Relaxed structures from a DFT study of gaseous AuMe2(PMe3); name: dimethyl(trimethylphosphine)gold

They can include metastable forms and fragments. An ion may have rearranged or come apart. Learned potentials proposed many of the starting structures.

The neutral form of AuMe2(PMe3) (1 Au, 5 C, 15 H and 1 P atoms, doublet), relaxed in ωB97X-D3(BJ):
22
pbc="F F F"
Au -0.567 1.208 -0.572
C -1.637 1.006 1.389
H -2.448 0.283 1.215
H -0.941 0.647 2.161
H -2.036 1.997 1.639
C -1.56 2.965 -1.071
H -1.292 3.768 -0.363
H -2.652 2.822 -1.014
H -1.312 3.312 -2.088
C 1.94 -0.543 1.046
P 0.684 -0.711 -0.256
C -0.299 -2.138 0.293
C 1.628 -1.374 -1.663
H 2.658 0.238 0.759
H 1.45 -0.23 1.979
H 2.476 -1.49 1.214
H -1.04 -2.386 -0.48
H 0.336 -3.016 0.487
H -0.84 -1.865 1.211
H 2.179 -2.286 -1.386
H 0.936 -1.599 -2.487
H 2.337 -0.609 -2.013

The cation of AuMe2(PMe3) (1 Au, 5 C, 15 H and 1 P atoms, charge +1, singlet), relaxed in ωB97X-D3(BJ):
22
pbc="F F F"
Au -0.879 1.079 -0.003
C -1.66 0.397 -1.782
H -1.064 0.892 -2.56
H -1.468 -0.682 -1.726
H -2.726 0.62 -1.88
C -2.268 2.552 -0.299
H -3.291 2.194 -0.117
H -2.205 3.045 -1.278
H -1.971 3.264 0.495
C 1.851 -0.058 1.963
P 0.82 -0.519 0.549
C 0.137 -2.146 0.947
C 1.962 -0.786 -0.826
H 2.359 0.896 1.762
H 1.228 0.054 2.862
H 2.609 -0.835 2.147
H -0.456 -2.521 0.101
H 0.948 -2.859 1.16
H -0.517 -2.069 1.828
H 2.712 -1.546 -0.56
H 1.407 -1.127 -1.713
H 2.474 0.155 -1.073

The anion of AuMe2(PMe3) (1 Au, 5 C, 15 H and 1 P atoms, charge -1, singlet), relaxed in ωB97X-D3(BJ):
22
pbc="F F F"
Au 1.502 1.176 -0.819
C 2.811 0.247 0.546
H 3.743 0.83 0.69
H 2.364 0.12 1.554
H 3.124 -0.765 0.214
C 0.21 2.121 -2.185
H 0.711 2.957 -2.715
H -0.687 2.554 -1.696
H -0.162 1.431 -2.97
C -2.088 -0.529 -0.64
P -1.697 -1.328 0.969
C -0.11 -2.144 0.525
C -1.048 0.129 1.882
H -1.234 0.056 -1.017
H -2.956 0.139 -0.518
H -2.357 -1.302 -1.378
H 0.359 -2.556 1.432
H 0.587 -1.432 0.055
H -0.309 -2.979 -0.166
H -0.277 0.656 1.296
H -1.876 0.821 2.106
H -0.61 -0.201 2.838
